Relaxed structures from a DFT study of an ordered monolayer of the sulfonic acid C8H18O3S (R-SO3H → RSO3* + ½ H2, R = octyl) on bare Ru(0001)

They can include metastable forms, forms that only their symmetry keeps from distorting, and reference structures, such as a clean host or a free molecule. Many lattices were held, and may come from another functional. Learned potentials proposed many of the starting structures, and made any amorphous part.

A slab (16 C, 34 H, 6 O, 28 Ru and 2 S atoms), relaxed in rev-vdW-DF2 with the first 14 atoms held:
86
Lattice="-9.4395 2.3357 0 0 -4.6713 0 0 0 36" pbc="T T F"
Ru -5.394 -3.114 1
Ru -2.697 -3.114 1
Ru 0 -3.114 1
Ru -6.742 -0.779 1
Ru -4.045 -0.779 1
Ru -1.349 -0.779 1
Ru -8.091 1.557 1
Ru -1.349 -3.893 3.126
Ru -8.091 -1.557 3.126
Ru -5.394 -1.557 3.126
Ru -2.697 -1.557 3.126
Ru 0 -1.557 3.126
Ru -6.742 0.779 3.126
Ru -4.045 0.779 3.126
Ru -5.39 -3.116 5.283
Ru -2.698 -3.114 5.286
Ru -9.434 -0.781 5.269
Ru -6.741 -0.781 5.275
Ru -4.045 -0.778 5.292
Ru -1.35 -0.783 5.275
Ru -8.087 1.555 5.271
Ru -1.333 -3.892 7.315
Ru -8.089 -1.555 7.29
Ru -5.407 -1.557 7.336
Ru -2.694 -1.563 7.338
Ru -9.409 0.766 7.328
Ru -6.766 0.766 7.335
Ru -4.044 0.774 7.344
O -1.278 -4.01 9.482
O -5.473 -1.695 9.548
O -0.04 -1.477 9.539
O -6.695 0.832 9.544
O -2.528 -1.478 9.553
O -4.206 0.847 9.568
S -5.457 -3.126 9.947
S -1.285 -0.76 9.914
H -9.336 -1.308 11.553
C -5.515 -3.108 11.735
C -1.262 -0.643 11.688
H -4.192 -1.419 11.842
H -2.205 -0.13 11.939
H -6.468 -2.604 11.967
H -5.592 0.507 12.046
H -1.305 -1.672 12.081
H -8.586 1.845 12.065
C -0.047 -4.536 12.189
H -3.41 -2.958 12.2
C -4.335 -2.379 12.37
C -0.23 -4.121 13.648
H -8.35 -0.069 13.551
H -1.172 -3.544 13.739
C -4.564 -2.135 13.866
H -5.502 -1.563 13.993
H -3.257 -0.419 13.992
H -7.588 -1.539 14.174
C -8.522 -0.947 14.206
H -0.371 -0.346 14.283
H -4.723 -3.1 14.389
H -2.488 -1.938 14.467
C -3.432 -1.363 14.544
C -8.788 -0.485 15.638
H -7.474 1.24 15.598
H -0.295 -2.246 15.66
C -3.713 -1.033 16.01
H -2.406 -3.982 16.084
H -4.658 -0.459 16.072
C -7.672 0.362 16.245
H -8.963 -1.37 16.279
H -6.734 -0.225 16.256
H -3.889 -1.967 16.578
H -1.659 -0.805 16.656
C -2.601 -0.225 16.679
H -8.922 1.429 17.641
H -6.611 -2.142 17.666
C -7.99 0.835 17.664
C -2.919 0.174 18.121
H -3.852 0.765 18.129
H -1.575 -2.78 18.2
H -8.208 -0.043 18.3
C -6.869 1.66 18.294
H -5.957 1.053 18.411
H -3.128 -0.734 18.716
C -1.802 -3.689 18.781
H -0.872 -4.277 18.852
H -7.149 -2.637 19.291
H -2.076 -3.378 19.801

A slab (16 C, 34 H, 6 O, 28 Ru and 2 S atoms), relaxed in rev-vdW-DF2 with the first 14 atoms held:
86
Lattice="-9.4395 2.3357 0 0 -4.6713 0 0 0 36" pbc="T T F"
Ru -5.394 -3.114 1
Ru -2.697 -3.114 1
Ru 0 -3.114 1
Ru -6.742 -0.779 1
Ru -4.045 -0.779 1
Ru -1.349 -0.779 1
Ru -8.091 1.557 1
Ru -1.349 -3.893 3.126
Ru -8.091 -1.557 3.126
Ru -5.394 -1.557 3.126
Ru -2.697 -1.557 3.126
Ru 0 -1.557 3.126
Ru -6.742 0.779 3.126
Ru -4.045 0.779 3.126
Ru -5.393 -3.118 5.269
Ru -2.688 -3.113 5.282
Ru -0.005 -3.115 5.281
Ru -6.745 -0.782 5.272
Ru -4.038 -0.786 5.275
Ru -1.347 -0.777 5.288
Ru -8.093 1.553 5.282
Ru -1.344 -3.896 7.309
Ru -8.089 -1.551 7.34
Ru -5.409 -1.57 7.313
Ru -6.736 0.779 7.296
Ru -4.041 0.77 7.324
Ru -2.677 -1.568 7.364
Ru -0.002 -1.558 7.359
O -5.345 -1.509 9.448
O -8.084 -1.413 9.463
O -4.1 0.629 9.488
O -9.435 0.651 9.527
O -2.867 -1.493 9.645
S -4.143 -0.792 9.947
S -8.555 -0.275 10.307
H -0.99 -3.877 10.902
O -7.492 0.404 11.031
C -0.18 -3.417 11.497
H -5.892 -2.223 11.715
C -4.414 -0.639 11.702
H -5.038 0.267 11.733
H -8.994 -1.892 11.911
H -1.353 -1.716 12.114
H -3.432 -0.415 12.146
C -5.152 -1.78 12.403
C -0.708 -2.482 12.581
H -4.444 -2.572 12.7
H -2.299 -3.831 13.123
H -9.302 0.382 13.058
H -6.528 -0.386 13.27
C -1.494 -3.269 13.631
C -5.866 -1.195 13.628
H -7.418 -2.699 13.781
H -0.834 -4.034 14.087
H -2.745 -1.623 14.285
H -5.122 -0.715 14.296
C -6.698 -2.181 14.445
C -2.121 -2.42 14.735
H -6.051 -2.972 14.873
H -8.107 -0.69 15.12
H -3.758 0.892 15.1
H -1.327 -1.899 15.304
C -7.446 -1.458 15.568
C -2.976 -3.259 15.688
H -9.006 1.743 15.882
H -2.352 -4.059 16.131
H -6.714 -0.896 16.182
H -4.271 -1.66 16.359
C -8.27 -2.36 16.484
C -3.644 -2.457 16.803
H -7.612 1.553 16.95
H -0.238 -3.177 17.102
H -5.257 0.815 17.133
H -2.87 -1.936 17.4
C -9.002 -1.578 17.576
C -4.5 -3.318 17.734
H -1.1 -0.735 17.984
H -8.266 -0.983 18.15
H -3.865 0.572 18.192
H -5.856 -1.741 18.396
C -0.357 -0.132 18.531
C -5.194 -2.509 18.83
H -9.133 1.503 19.065
H -0.897 -4.21 19.286
H -5.807 -3.151 19.482
H -4.458 -1.99 19.466

A slab (16 C, 34 H, 6 O, 28 Ru and 2 S atoms), relaxed in rev-vdW-DF2 with the first 14 atoms held:
86
Lattice="-9.4395 2.3357 0 0 -4.6713 0 0 0 36" pbc="T T F"
Ru -5.394 -3.114 1
Ru -2.697 -3.114 1
Ru 0 -3.114 1
Ru -6.742 -0.779 1
Ru -4.045 -0.779 1
Ru -1.349 -0.779 1
Ru -8.091 1.557 1
Ru -1.349 -3.893 3.126
Ru -8.091 -1.557 3.126
Ru -5.394 -1.557 3.126
Ru -2.697 -1.557 3.126
Ru 0 -1.557 3.126
Ru -6.742 0.779 3.126
Ru -4.045 0.779 3.126
Ru -5.39 -3.113 5.283
Ru -2.691 -3.118 5.273
Ru -0.003 -3.117 5.276
Ru -6.737 -0.783 5.287
Ru -4.047 -0.783 5.279
Ru -1.347 -0.776 5.27
Ru -8.089 1.555 5.281
Ru -1.345 -3.895 7.295
Ru -8.105 -1.563 7.326
Ru -5.389 -1.572 7.341
Ru -2.667 -1.57 7.33
Ru -0.023 -1.549 7.337
Ru -6.742 0.782 7.327
Ru -4.029 0.775 7.325
O -2.729 -1.508 9.541
O -8.148 -1.406 9.508
O -3.98 0.622 9.515
O -6.892 0.738 9.504
O -5.216 -1.531 9.566
O -9.376 0.732 9.578
S -3.977 -0.804 9.929
S -8.121 0.02 9.924
H -2.546 -3.764 11.676
C -3.947 -0.735 11.712
C -8.004 -0.08 11.702
H -6.784 -2.987 11.839
H -7.238 -0.856 11.851
H -1.809 -0.661 12.029
H -8.973 -0.477 12.049
H -4.864 -0.184 11.985
H -4.036 -1.776 12.068
C -2.694 -0.034 12.238
C -7.602 1.207 12.411
H -8.449 1.913 12.418
H -1.444 -2.744 13.739
C -2.824 0.261 13.733
H -6.329 0.133 13.774
C -7.143 0.879 13.834
H -3.738 0.867 13.902
H -5.865 -2.064 14.109
H -0.714 -4.285 14.221
C -1.628 -3.666 14.327
H -2.981 -0.684 14.292
H -7.965 0.375 14.378
C -6.649 -2.613 14.668
H -7.472 -1.893 14.834
C -1.837 -3.298 15.796
H -0.454 -1.633 15.824
H -5.238 0.904 15.82
H -2.756 -2.685 15.886
C -6.088 -3.085 16.01
C -0.668 -2.541 16.424
H -9.192 -0.828 16.369
H -2.033 0.452 16.38
H -4.88 -1.338 16.454
H -6.854 0.972 16.52
C -5.634 -1.976 16.957
H -6.488 -1.31 17.188
C -0.92 -2.133 17.876
H -1.827 -1.502 17.919
H -8.934 1.854 17.928
H -4.172 -3.158 18.014
C -5.048 -2.529 18.257
H -1.152 -3.036 18.473
H -8.28 0.312 18.529
C -9.183 0.946 18.505
H -5.787 -3.208 18.721
H -3.908 -0.757 18.829
C -4.645 -1.454 19.263
H -9.402 1.254 19.539
H -5.515 -0.856 19.577
H -4.197 -1.895 20.166

A slab (8 C, 17 H, 3 O, 16 Ru and 1 S atoms), relaxed in rev-vdW-DF2 with the first 8 atoms held:
45
Lattice="-5.394 0 0 0 -4.6713 0 0 0 36" pbc="T T F"
Ru -2.697 -3.114 1
Ru 0 -3.114 1
Ru -4.045 -0.779 1
Ru -1.349 -0.779 1
Ru -4.045 -3.893 3.126
Ru -1.349 -3.893 3.126
Ru -2.697 -1.557 3.126
Ru 0 -1.557 3.126
Ru -5.393 -3.118 5.274
Ru -2.698 -3.125 5.273
Ru -4.05 -0.782 5.273
Ru -1.345 -0.784 5.271
Ru -4.069 -3.905 7.347
Ru -1.328 -3.908 7.337
Ru -5.393 -1.558 7.297
Ru -2.698 -1.563 7.322
O -1.448 -3.822 9.54
O -2.682 -1.679 9.51
O -3.942 -3.801 9.605
S -2.682 -3.101 9.947
H -0.977 -1.571 11.459
C -2.592 -2.986 11.725
H -3.446 -2.349 12.007
H -2.757 -4.002 12.121
H -0.467 -3.152 12.07
C -1.253 -2.381 12.16
H -4.948 -0.594 13.291
C -1.31 -1.819 13.581
H -2.06 -1.005 13.619
H -4.634 -2.122 14.131
C -5.354 -1.284 14.059
H -1.671 -2.593 14.287
H -3.622 -4.067 15.125
H -0.73 -4.376 15.32
C -0.031 -0.559 15.403
C -4.068 -0.058 15.895
H -3.374 -0.915 15.995
H -0.469 -1.234 16.164
H -2.302 -2.828 16.955
H -4.827 -3.12 17.122
C -4.137 -3.978 17.225
C -2.771 -3.488 17.705
H -2.084 -4.333 17.875
H -4.586 -4.637 17.992
H -2.848 -2.922 18.646

A slab (8 C, 17 H, 3 O, 16 Ru and 1 S atoms), relaxed in rev-vdW-DF2 with the first 8 atoms held:
45
Lattice="2.697 4.6713 0 -2.697 4.6713 0 0 0 36" pbc="T T F"
Ru 0 1.557 1
Ru -1.348 3.893 1
Ru 1.348 3.893 1
Ru 0 6.228 1
Ru 0 3.114 3.126
Ru -1.349 5.45 3.126
Ru 1.348 5.45 3.126
Ru 0 7.786 3.126
Ru 0 1.557 5.276
Ru -1.346 3.895 5.274
Ru 1.349 3.891 5.273
Ru 0 6.227 5.283
Ru 0.001 3.115 7.288
Ru 1.351 5.442 7.334
Ru -1.354 5.452 7.341
Ru 0.006 7.79 7.327
O 0.058 7.67 9.512
O 1.218 5.474 9.551
O -1.259 5.568 9.596
S 0.012 6.247 9.946
H -0.802 2.837 11.465
C 0.075 6.363 11.726
H -0.705 7.099 11.978
H -0.223 5.38 12.125
H -0.564 1.26 12.227
C 1.461 6.808 12.204
H 0.671 3.696 13.372
H -1.896 3.749 13.477
C -1.3 2.819 13.572
C 0.079 3.156 14.139
H 0.633 2.217 14.338
H 0.849 6.854 14.294
H 2.004 4.847 15.205
H -0.52 4.943 15.194
C 0.023 4.002 15.411
C 1.401 4.335 15.981
H 1.942 3.395 16.209
H -0.579 3.478 16.177
H 0.659 1.375 17.04
H 0.815 6.147 17.002
C 1.351 5.206 17.236
C 0.041 0.856 17.792
H 0.746 4.699 18.01
H -2.122 4.605 18.076
H -0.014 1.499 18.684

A slab (8 C, 17 H, 3 O, 16 Ru and 1 S atoms), relaxed in rev-vdW-DF2 with the first 8 atoms held:
45
Lattice="-5.394 0 0 0 -4.6713 0 0 0 36" pbc="T T F"
Ru -2.697 -3.114 1
Ru 0 -3.114 1
Ru -4.045 -0.779 1
Ru -1.349 -0.779 1
Ru -4.045 -3.893 3.126
Ru -1.349 -3.893 3.126
Ru -2.697 -1.557 3.126
Ru 0 -1.557 3.126
Ru -2.688 -3.12 5.271
Ru -0.008 -3.121 5.269
Ru -4.045 -0.791 5.278
Ru -1.35 -0.776 5.27
Ru -4.045 -3.909 7.32
Ru -1.35 -3.903 7.301
Ru -2.675 -1.56 7.343
Ru -0.02 -1.56 7.333
O -4.06 -3.779 9.503
O -5.3 -1.637 9.536
O -2.807 -1.653 9.598
S -4.065 -2.357 9.942
H -0.263 -4.01 11.496
C -4.153 -2.475 11.72
H -3.274 -3.076 12.004
H -0.902 -2.433 11.981
H -4.032 -1.453 12.118
C -0.07 -3.139 12.151
H -1.534 -0.457 13.337
C -0.031 -3.599 13.61
H -4.573 -4.294 13.749
C -1.319 -4.3 14.043
H -2.167 -3.594 13.953
H -5.228 -2.738 14.279
H -2.761 -1.716 15.176
C -1.269 -0.176 15.469
H -0.415 -0.874 15.563
H -3.407 -0.193 15.798
C -2.554 -0.891 15.888
H -1.063 -4.019 16.174
H -4.035 -2.98 16.98
C -2.512 -1.454 17.31
H -1.656 -2.147 17.402
C -3.803 -2.175 17.698
H -4.658 -1.479 17.702
H -2.317 -0.631 18.022
H -3.737 -2.628 18.699

A slab (8 C, 17 H, 3 O, 20 Ru and 1 S atoms), relaxed in rev-vdW-DF2 with the first 10 atoms held:
49
Lattice="-6.7425 -2.3357 0 0 -4.6713 0 0 0 36" pbc="T T F"
Ru -4.045 -5.45 1
Ru -5.394 -3.114 1
Ru -2.697 -3.114 1
Ru 0 -3.114 1
Ru -1.349 -0.779 1
Ru -5.394 -6.228 3.126
Ru -4.045 -3.893 3.126
Ru -1.349 -3.893 3.126
Ru -2.697 -1.557 3.126
Ru 0 -1.557 3.126
Ru -6.738 -5.457 5.271
Ru -4.042 -5.457 5.278
Ru -5.395 -3.122 5.27
Ru -2.695 -3.122 5.276
Ru -1.347 -0.784 5.279
Ru -5.421 -6.232 7.31
Ru -6.712 -3.896 7.31
Ru -2.694 -1.567 7.335
Ru -4.086 -3.912 7.358
Ru -1.303 -3.91 7.361
O -2.708 -1.683 9.507
O -3.943 -3.822 9.58
O -1.447 -3.807 9.596
S -2.703 -3.1 9.963
H -1.4 -1.293 11.599
C -2.749 -2.983 11.738
H -6.605 -5.594 11.841
H -3.752 -2.568 11.934
H -2.722 -4.017 12.118
C -1.639 -2.099 12.316
C -0.363 -2.832 12.73
H -5.815 -3.432 12.797
H -2.058 -1.606 13.211
H -4.333 -5.383 13.315
H -0.63 -3.683 13.387
C -6.157 -4.23 13.483
C -4.951 -4.926 14.113
H -6.723 -3.717 14.287
H -3.714 -3.158 14.34
H -5.305 -5.765 14.743
H -2.301 -5.2 14.864
C -4.087 -3.991 14.964
C -2.905 -4.69 15.636
H -4.721 -3.521 15.741
H -1.578 -2.962 15.778
H -3.284 -5.49 16.297
C -2.003 -3.746 16.429
H -1.163 -4.287 16.892
H -2.561 -3.242 17.235

A slab (8 C, 17 H, 3 O, 20 Ru and 1 S atoms), relaxed in rev-vdW-DF2 with the first 10 atoms held:
49
Lattice="-6.7425 -2.3357 0 0 -4.6713 0 0 0 36" pbc="T T F"
Ru -4.045 -5.45 1
Ru -5.394 -3.114 1
Ru -2.697 -3.114 1
Ru 0 -3.114 1
Ru -1.349 -0.779 1
Ru -5.394 -6.228 3.126
Ru -4.045 -3.893 3.126
Ru -1.349 -3.893 3.126
Ru -2.697 -1.557 3.126
Ru 0 -1.557 3.126
Ru -4.041 -5.45 5.276
Ru -5.392 -3.122 5.266
Ru -2.696 -3.119 5.27
Ru -0.004 -3.121 5.279
Ru -1.351 -0.782 5.278
Ru -5.392 -6.225 7.324
Ru -6.686 -3.889 7.317
Ru -4.088 -3.9 7.316
Ru -1.328 -3.895 7.362
Ru -2.711 -1.574 7.359
O -1.217 -3.675 9.47
O -2.752 -1.726 9.465
S -1.977 -2.696 10.327
H -3.744 -4.235 10.413
C -3.215 -3.651 11.188
H -4.751 -2.139 11.314
O -1.137 -2.023 11.287
H -2.635 -4.355 11.811
C -4.16 -2.771 12.002
H -5.621 -4.355 12.223
H -3.573 -2.091 12.646
H -6.709 -6.854 12.808
C -5.105 -3.616 12.861
H -4.514 -4.19 13.601
C -6.151 -2.757 13.572
H -0.893 -1.972 13.755
H -5.646 -2.007 14.213
H -1.931 -4.371 14.308
C -0.402 -1.229 14.408
H -3.088 -1.781 15.032
C -1.467 -5.026 15.073
H -6.605 -4.14 15.185
H -0.985 -4.341 15.797
H -4.042 -4.221 15.842
C -2.562 -1.156 15.779
C -3.571 -4.951 16.521
H -2.097 -1.865 16.487
H -4.375 -5.551 16.975
H -3.081 -4.381 17.327

A slab (8 C, 17 H, 3 O, 20 Ru and 1 S atoms), relaxed in rev-vdW-DF2 with the first 10 atoms held:
49
Lattice="-6.7425 -2.3357 0 0 -4.6713 0 0 0 36" pbc="T T F"
Ru -4.045 -5.45 1
Ru -5.394 -3.114 1
Ru -2.697 -3.114 1
Ru 0 -3.114 1
Ru -1.349 -0.779 1
Ru -5.394 -6.228 3.126
Ru -4.045 -3.893 3.126
Ru -1.349 -3.893 3.126
Ru -2.697 -1.557 3.126
Ru 0 -1.557 3.126
Ru -4.041 -5.459 5.276
Ru -5.392 -3.122 5.275
Ru -2.694 -3.117 5.282
Ru -0.002 -3.122 5.269
Ru -1.347 -0.787 5.275
Ru -5.431 -6.249 7.347
Ru -4.042 -3.902 7.332
Ru -1.319 -3.895 7.313
Ru -0.029 -1.56 7.309
Ru -2.649 -1.574 7.374
O -5.306 -6.16 9.53
O -4.073 -4.015 9.494
O -2.821 -1.459 9.681
S -4.088 -5.425 9.972
H -5.7 -3.644 11.388
H -6.462 -5.215 11.635
C -4.307 -5.254 11.738
C -5.65 -4.563 12.001
H -3.445 -4.665 12.093
H -4.253 -1.597 12.167
H -0.517 -0.27 13.015
H -1.296 -1.833 13.278
C -5.886 -4.211 13.469
C -0.49 -1.173 13.657
H -5.072 -3.557 13.838
H -5.851 -5.126 14.093
H -2.164 -3.848 14.625
H -2.944 -5.414 14.889
C -0.79 -0.781 15.103
C -2.14 -4.752 15.267
H -6.729 -2.455 15.481
H -0.766 -1.684 15.743
H -3.855 -2.745 16.257
H -4.626 -4.323 16.535
C -2.45 -4.355 16.711
C -3.805 -3.664 16.865
H -1.648 -3.691 17.084
H -2.419 -5.258 17.349
H -4.001 -3.385 17.912
